Relaxed structures from a DFT study of octafluorocyclobutane adsorbed on α-cristobalite SiO2(101) with 4.9 Si-CH3 per nm²

They can include metastable forms and reference structures, such as a clean host or a free molecule. Learned potentials proposed many of the starting structures, and made any amorphous part.

A slab (C12F8H32O56Si32), relaxed in r2SCAN+rVV10 with the first 40 atoms held:
140
Lattice="12.8567 0 0 -2.0524 12.6918 0 0 0 30" pbc="T T F"
H 7.08 2.814 5
H 3.353 5.987 5
H -0.375 9.16 5
H 8.755 12.333 5
H 1.73 0.184 5.474
H 10.859 3.357 5.474
H 7.132 6.53 5.474
H 3.405 9.703 5.474
O 5.86 1.102 6.332
O 2.133 4.275 6.332
O 11.262 7.448 6.332
O 7.535 10.621 6.332
Si 6.589 2.542 6.355
Si 2.862 5.715 6.355
Si -0.866 8.888 6.355
Si 8.264 12.061 6.355
Si 2.254 0.294 6.843
O 9.267 0.518 6.773
Si 11.383 3.467 6.843
O 5.539 3.691 6.773
Si 7.656 6.64 6.843
O 1.812 6.864 6.773
Si 3.929 9.813 6.843
O 10.941 10.037 6.773
O 0 2.816 6.898
O 9.129 5.989 6.898
O 5.402 9.162 6.898
O 1.675 12.335 6.898
Si 5.232 0.017 7.345
O 2.383 1.84 7.29
Si 1.505 3.19 7.345
O 11.512 5.013 7.29
Si 10.634 6.363 7.345
O 7.785 8.186 7.29
Si 6.907 9.536 7.345
O 4.058 11.358 7.29
O 7.806 2.577 7.414
O 4.078 5.75 7.414
O 0.351 8.923 7.414
O 9.48 12.096 7.414
Si 9.103 1.72 7.841
Si 5.375 4.893 7.842
Si 1.648 8.066 7.84
Si 10.778 11.239 7.842
O 10.408 2.672 7.865
O 6.68 5.846 7.865
O 2.953 9.018 7.865
O -0.774 12.193 7.865
O 5.279 0.641 8.838
O 1.543 3.801 8.844
O 10.68 6.976 8.842
O 6.945 10.152 8.841
O 8.891 1.121 9.321
O 5.164 4.298 9.324
O 1.43 7.464 9.318
O 10.576 10.643 9.326
Si 4.73 0.371 10.329
Si 1.005 3.545 10.343
Si 10.139 6.713 10.339
Si 6.404 9.885 10.337
O 1.912 11.641 10.333
O 0.241 2.124 10.382
O 9.382 5.289 10.369
O 5.649 8.459 10.364
O 9.106 7.886 10.746
O 10.995 0.591 10.837
Si 9.533 1.276 10.793
O 3.703 1.54 10.753
O 7.27 3.771 10.835
Si 5.808 4.452 10.796
O -0.016 4.724 10.759
O 3.538 6.936 10.824
Si 2.08 7.627 10.785
Si -1.645 10.8 10.801
O 5.373 11.052 10.759
O -0.183 10.117 10.86
O 9.689 2.828 11.223
O 5.959 6.005 11.23
O 2.246 9.184 11.195
O -1.492 12.353 11.232
Si 5.026 7.331 11.349
Si 1.32 10.513 11.336
O 5.933 0.388 11.415
Si 12.482 0.987 11.361
O 2.218 3.574 11.416
Si 8.762 4.158 11.353
O 11.343 6.747 11.422
O 7.615 9.917 11.412
O 8.552 0.533 11.837
O 4.834 3.704 11.843
O 1.103 6.899 11.843
Si 8.936 9.073 11.841
O 10.228 10.054 11.84
Si 3.537 2.728 11.851
Si -0.186 5.912 11.855
Si 5.207 12.245 11.851
C 12.402 1.544 13.118
C 8.692 4.723 13.108
C 4.934 7.909 13.099
C 1.327 11.089 13.092
H 11.576 2.247 13.242
H 7.878 5.441 13.231
H 4.093 8.596 13.212
H 0.384 11.582 13.34
H 2.133 11.795 13.295
H 0.459 2.041 13.447
H 9.614 5.205 13.435
H 5.835 8.431 13.423
H 2.589 1.313 13.639
C 3.363 2.076 13.564
C -0.341 5.26 13.569
H 7.908 7.736 13.643
C 8.757 8.412 13.55
C 5.041 11.606 13.569
H 11.721 4.521 13.663
H 4.231 10.883 13.67
H 12.22 0.691 13.776
H 8.494 3.876 13.77
H 4.767 7.063 13.771
H 9.653 7.851 13.823
H 1.458 10.233 13.757
H 4.306 1.631 13.887
H 0.597 4.782 13.863
H 5.97 11.115 13.87
F -0.812 8.814 14.144
H 3.119 2.881 14.261
H -0.539 6.07 14.274
H 8.623 9.225 14.267
H 4.856 12.425 14.267
F -1.713 10.674 14.882
C -1.092 9.539 15.225
F 1.15 8.975 15.944
F 11.042 7.446 16.209
C 0.116 9.789 16.202
F 0.534 11.049 16.303
C 11.013 8.775 16.378
F 9.77 9.179 16.635
C -0.756 9.268 17.398
F -0.198 8.321 18.152
F -1.205 10.267 18.168

A slab (C12F8H32O56Si32), relaxed in r2SCAN+rVV10 with the first 40 atoms held:
140
Lattice="12.8567 0 0 -2.0524 12.6918 0 0 0 30" pbc="T T F"
H 7.08 2.814 5
H 3.353 5.987 5
H -0.375 9.16 5
H 8.755 12.333 5
H 1.73 0.184 5.474
H 10.859 3.357 5.474
H 7.132 6.53 5.474
H 3.405 9.703 5.474
O 5.86 1.102 6.332
O 2.133 4.275 6.332
O 11.262 7.448 6.332
O 7.535 10.621 6.332
Si 6.589 2.542 6.355
Si 2.862 5.715 6.355
Si -0.866 8.888 6.355
Si 8.264 12.061 6.355
Si 2.254 0.294 6.843
O 9.267 0.518 6.773
Si 11.383 3.467 6.843
O 5.539 3.691 6.773
Si 7.656 6.64 6.843
O 1.812 6.864 6.773
Si 3.929 9.813 6.843
O 10.941 10.037 6.773
O 0 2.816 6.898
O 9.129 5.989 6.898
O 5.402 9.162 6.898
O 1.675 12.335 6.898
Si 5.232 0.017 7.345
O 2.383 1.84 7.29
Si 1.505 3.19 7.345
O 11.512 5.013 7.29
Si 10.634 6.363 7.345
O 7.785 8.186 7.29
Si 6.907 9.536 7.345
O 4.058 11.358 7.29
O 7.806 2.577 7.414
O 4.078 5.75 7.414
O 0.351 8.923 7.414
O 9.48 12.096 7.414
Si 9.103 1.72 7.842
Si 5.375 4.893 7.84
Si 1.649 8.066 7.842
Si 10.778 11.239 7.841
O 10.408 2.672 7.865
O 6.68 5.845 7.865
O 2.953 9.019 7.865
O -0.774 12.191 7.865
O 5.268 0.628 8.844
O 1.551 3.803 8.842
O 10.672 6.979 8.841
O 6.955 10.162 8.837
O 8.891 1.125 9.324
O 5.158 4.29 9.318
O 1.447 7.47 9.326
O 10.567 10.64 9.321
Si 4.733 0.373 10.345
Si 1.01 3.541 10.338
Si 10.131 6.712 10.338
O 5.64 8.468 10.328
Si 6.406 9.889 10.328
O 0.253 2.117 10.37
O 9.377 5.286 10.365
O 1.917 11.643 10.385
O -0.024 4.713 10.743
O 10.999 0.597 10.831
Si 9.536 1.278 10.795
O 3.713 1.551 10.765
O 7.266 3.763 10.824
Si 5.808 4.454 10.785
Si 2.083 7.627 10.801
O 9.101 7.88 10.759
O -0.187 10.11 10.839
Si -1.648 10.795 10.793
O 5.378 11.058 10.753
O 3.545 6.944 10.859
O 9.687 2.83 11.229
O 5.975 6.012 11.194
O 2.235 9.179 11.233
O -1.491 12.348 11.222
Si 8.754 4.157 11.349
Si 5.049 7.34 11.332
O 5.948 0.402 11.416
Si 12.49 0.985 11.352
O 2.214 3.578 11.42
O 11.343 6.745 11.412
O 7.608 9.906 11.414
Si 1.302 10.505 11.364
O 8.563 0.529 11.843
O 4.831 3.729 11.844
Si -0.193 5.899 11.839
O 1.1 6.879 11.84
O 10.227 10.053 11.837
Si 3.541 2.743 11.858
Si 8.935 9.072 11.851
Si 5.213 12.246 11.85
C 12.415 1.548 13.107
C 8.664 4.732 13.101
C 5.054 7.92 13.087
C 1.222 11.062 13.121
H 11.595 2.257 13.231
H 7.822 5.418 13.216
H 0.391 11.758 13.248
H 4.121 8.437 13.32
H 5.874 8.608 13.296
H 0.476 2.038 13.433
H 9.564 5.255 13.424
H 2.133 11.567 13.446
C -0.375 5.237 13.547
C 3.378 2.103 13.576
H 11.644 4.545 13.633
C 8.769 8.434 13.57
H 4.262 10.831 13.637
C 5.038 11.592 13.563
H 2.591 1.355 13.669
H 7.965 7.706 13.669
H 12.228 0.699 13.768
H 8.5 3.885 13.771
H 0.53 4.694 13.831
H 5.156 7.064 13.755
H 1.05 10.208 13.78
H 4.318 1.639 13.884
H 9.701 7.951 13.873
H 5.981 11.143 13.884
F 2.901 5.732 14.195
H 3.161 2.917 14.27
H -0.531 6.048 14.261
H 8.575 9.253 14.267
H 4.798 12.397 14.261
F 1.972 7.625 14.808
C 2.589 6.514 15.227
F 4.81 6.002 16.045
C 3.769 6.828 16.221
F 1.868 4.473 16.31
F 4.183 8.093 16.258
C 1.813 5.809 16.401
F 0.558 6.207 16.598
C 2.862 6.378 17.421
F 2.379 7.423 18.105
F 3.402 5.491 18.256

A slab (C12F8H32O56Si32), relaxed in r2SCAN+rVV10 with the first 40 atoms held:
140
Lattice="12.8567 0 0 -2.0524 12.6918 0 0 0 30" pbc="T T F"
H 7.08 2.814 5
H 3.353 5.987 5
H -0.375 9.16 5
H 8.755 12.333 5
H 1.73 0.184 5.474
H 10.859 3.357 5.474
H 7.132 6.53 5.474
H 3.405 9.703 5.474
O 5.86 1.102 6.332
O 2.133 4.275 6.332
O 11.262 7.448 6.332
O 7.535 10.621 6.332
Si 6.589 2.542 6.355
Si 2.862 5.715 6.355
Si -0.866 8.888 6.355
Si 8.264 12.061 6.355
Si 2.254 0.294 6.843
O 9.267 0.518 6.773
Si 11.383 3.467 6.843
O 5.539 3.691 6.773
Si 7.656 6.64 6.843
O 1.812 6.864 6.773
Si 3.929 9.813 6.843
O 10.941 10.037 6.773
O 0 2.816 6.898
O 9.129 5.989 6.898
O 5.402 9.162 6.898
O 1.675 12.335 6.898
Si 5.232 0.017 7.345
O 2.383 1.84 7.29
Si 1.505 3.19 7.345
O 11.512 5.013 7.29
Si 10.634 6.363 7.345
O 7.785 8.186 7.29
Si 6.907 9.536 7.345
O 4.058 11.358 7.29
O 7.806 2.577 7.414
O 4.078 5.75 7.414
O 0.351 8.923 7.414
O 9.48 12.096 7.414
Si 9.103 1.72 7.842
Si 5.375 4.893 7.84
Si 1.649 8.066 7.842
Si 10.778 11.239 7.841
O 10.408 2.673 7.865
O 6.68 5.845 7.865
O 2.953 9.019 7.865
O -0.774 12.191 7.865
O 5.276 0.624 8.843
O 1.551 3.802 8.844
O 10.67 6.978 8.841
O 6.953 10.161 8.838
O 8.894 1.126 9.325
O 5.156 4.293 9.318
O 1.446 7.468 9.325
O 10.565 10.643 9.322
Si 4.729 0.375 10.34
Si 1.006 3.543 10.34
Si 10.127 6.719 10.338
O 5.634 8.474 10.336
Si 6.401 9.895 10.329
O 0.24 2.123 10.368
O 9.367 5.296 10.373
O 1.906 11.65 10.387
O 3.711 1.564 10.733
O -0.021 4.722 10.745
O 5.375 11.068 10.748
O 10.993 0.602 10.848
Si 9.531 1.285 10.8
O 7.26 3.765 10.826
Si 5.802 4.457 10.787
Si 2.08 7.63 10.801
O 9.099 7.891 10.752
O -0.192 10.113 10.842
Si -1.652 10.8 10.796
O 3.542 6.946 10.864
O 9.682 2.839 11.229
O 5.971 6.015 11.195
O 2.235 9.184 11.222
O -1.494 12.354 11.222
Si 5.045 7.343 11.338
O 5.936 0.405 11.419
Si 12.487 0.991 11.357
O 2.206 3.569 11.43
Si 8.746 4.163 11.353
O 11.339 6.753 11.411
O 7.602 9.914 11.416
Si 1.298 10.507 11.363
O 8.551 0.541 11.844
Si 3.54 2.735 11.848
O 4.822 3.732 11.843
Si -0.197 5.909 11.841
O 1.096 6.89 11.844
Si 8.93 9.079 11.849
O 10.221 10.062 11.84
Si 5.206 12.253 11.849
C 12.431 1.56 13.111
C 8.649 4.732 13.107
C 5.055 7.922 13.094
C 1.224 11.043 13.127
H 11.63 2.292 13.236
H 7.782 5.385 13.23
H 5.854 8.639 13.288
H 0.385 11.726 13.272
H 0.506 2.027 13.433
H 9.531 5.289 13.424
H 4.108 8.401 13.35
C 3.411 2.037 13.546
C -0.378 5.242 13.547
H 2.131 11.553 13.453
H 2.605 1.31 13.638
C 8.762 8.432 13.565
H 4.261 10.829 13.631
C 5.033 11.595 13.56
H 11.596 4.612 13.653
H 7.959 7.702 13.656
H 12.222 0.718 13.776
H 4.347 1.532 13.792
H 8.522 3.878 13.777
H 0.492 4.628 13.787
H 5.206 7.071 13.76
H 1.066 10.177 13.774
H 9.694 7.95 13.868
H 5.978 11.153 13.882
F 2.93 5.47 14.013
H 3.249 2.823 14.283
H -0.446 6.052 14.277
H 8.565 9.247 14.265
H 4.785 12.397 14.259
F 2.237 7.299 15.005
C 2.766 6.085 15.185
F 5.058 5.368 15.59
F 1.733 3.986 15.893
C 4.052 6.091 16.097
C 2.005 5.239 16.277
F 4.484 7.302 16.448
F 0.906 5.821 16.76
C 3.259 5.33 17.222
F 3.779 4.149 17.56
F 3.048 6.07 18.314

A slab (C12F8H32O56Si32), relaxed in r2SCAN+rVV10 with the first 40 atoms held:
140
Lattice="12.8567 0 0 -2.0524 12.6918 0 0 0 30" pbc="T T F"
H 7.08 2.814 5
H 3.353 5.987 5
H -0.375 9.16 5
H 8.755 12.333 5
H 1.73 0.184 5.474
H 10.859 3.357 5.474
H 7.132 6.53 5.474
H 3.405 9.703 5.474
O 5.86 1.102 6.332
O 2.133 4.275 6.332
O 11.262 7.448 6.332
O 7.535 10.621 6.332
Si 6.589 2.542 6.355
Si 2.862 5.715 6.355
Si -0.866 8.888 6.355
Si 8.264 12.061 6.355
Si 2.254 0.294 6.843
O 9.267 0.518 6.773
Si 11.383 3.467 6.843
O 5.539 3.691 6.773
Si 7.656 6.64 6.843
O 1.812 6.864 6.773
Si 3.929 9.813 6.843
O 10.941 10.037 6.773
O 0 2.816 6.898
O 9.129 5.989 6.898
O 5.402 9.162 6.898
O 1.675 12.335 6.898
Si 5.232 0.017 7.345
O 2.383 1.84 7.29
Si 1.505 3.19 7.345
O 11.512 5.013 7.29
Si 10.634 6.363 7.345
O 7.785 8.186 7.29
Si 6.907 9.536 7.345
O 4.058 11.358 7.29
O 7.806 2.577 7.414
O 4.078 5.75 7.414
O 0.351 8.923 7.414
O 9.48 12.096 7.414
Si 9.103 1.719 7.842
Si 5.375 4.893 7.84
Si 1.649 8.066 7.842
Si 10.778 11.239 7.841
O 10.408 2.672 7.865
O 6.68 5.845 7.865
O 2.954 9.019 7.865
O -0.774 12.191 7.865
O 5.267 0.629 8.844
O 1.55 3.804 8.842
O 10.673 6.979 8.841
O 6.956 10.161 8.838
O 8.89 1.123 9.323
O 5.159 4.29 9.318
O 1.447 7.471 9.326
O 10.566 10.639 9.321
Si 4.736 0.366 10.346
Si 1.012 3.535 10.338
Si 10.134 6.707 10.338
O 5.648 8.461 10.328
Si 6.41 9.884 10.329
O 0.26 2.108 10.366
O 9.382 5.28 10.362
O 1.926 11.634 10.38
O -0.026 4.701 10.75
O 11.001 0.593 10.826
Si 9.538 1.273 10.794
O 3.712 1.539 10.774
O 7.27 3.759 10.821
Si 5.811 4.449 10.785
Si 2.084 7.622 10.802
O 9.101 7.871 10.763
O -0.184 10.107 10.832
Si -1.646 10.79 10.792
O 5.379 11.049 10.758
O 3.548 6.942 10.855
O 9.689 2.825 11.231
O 5.976 6.005 11.198
O 2.234 9.173 11.241
O -1.491 12.342 11.225
Si 12.492 0.98 11.35
Si 8.757 4.153 11.347
Si 5.051 7.336 11.332
O 5.953 0.396 11.415
O 2.219 3.574 11.417
O 11.347 6.74 11.411
O 7.613 9.902 11.414
Si 1.303 10.502 11.361
O 8.568 0.521 11.841
O 4.836 3.718 11.842
Si -0.191 5.892 11.842
O 1.105 6.867 11.837
O 10.233 10.044 11.836
Si 3.543 2.737 11.86
Si 8.938 9.066 11.852
Si 5.217 12.24 11.852
C 12.414 1.547 13.104
C 8.667 4.73 13.098
C 5.05 7.921 13.085
C 1.217 11.072 13.114
H 11.589 2.252 13.225
H 7.831 5.423 13.211
H 0.404 11.792 13.224
H 4.126 8.46 13.302
H 5.882 8.591 13.301
H 0.472 2.044 13.429
H 9.571 5.245 13.423
H 2.137 11.552 13.448
C 3.376 2.112 13.583
H 11.655 4.533 13.636
C -0.376 5.239 13.553
C 8.773 8.432 13.573
H 4.262 10.836 13.647
C 5.042 11.594 13.568
H 2.581 1.373 13.685
H 7.967 7.707 13.676
H 12.23 0.699 13.767
H 8.494 3.885 13.768
H 5.123 7.066 13.759
H 1.01 10.228 13.776
H 4.312 1.643 13.896
H 0.536 4.717 13.852
H 9.704 7.946 13.875
H 5.983 11.141 13.888
H 3.168 2.936 14.27
F 2.859 5.833 14.285
H -0.556 6.054 14.258
H 8.586 9.253 14.268
H 4.806 12.402 14.263
F 1.907 7.763 14.726
C 2.518 6.691 15.245
F 4.715 6.256 16.166
C 3.668 7.09 16.243
F 4.079 8.355 16.186
C 1.713 6.076 16.449
F 1.78 4.738 16.468
F 0.448 6.476 16.575
C 2.727 6.737 17.448
F 2.218 7.834 18.025
F 3.244 5.929 18.372
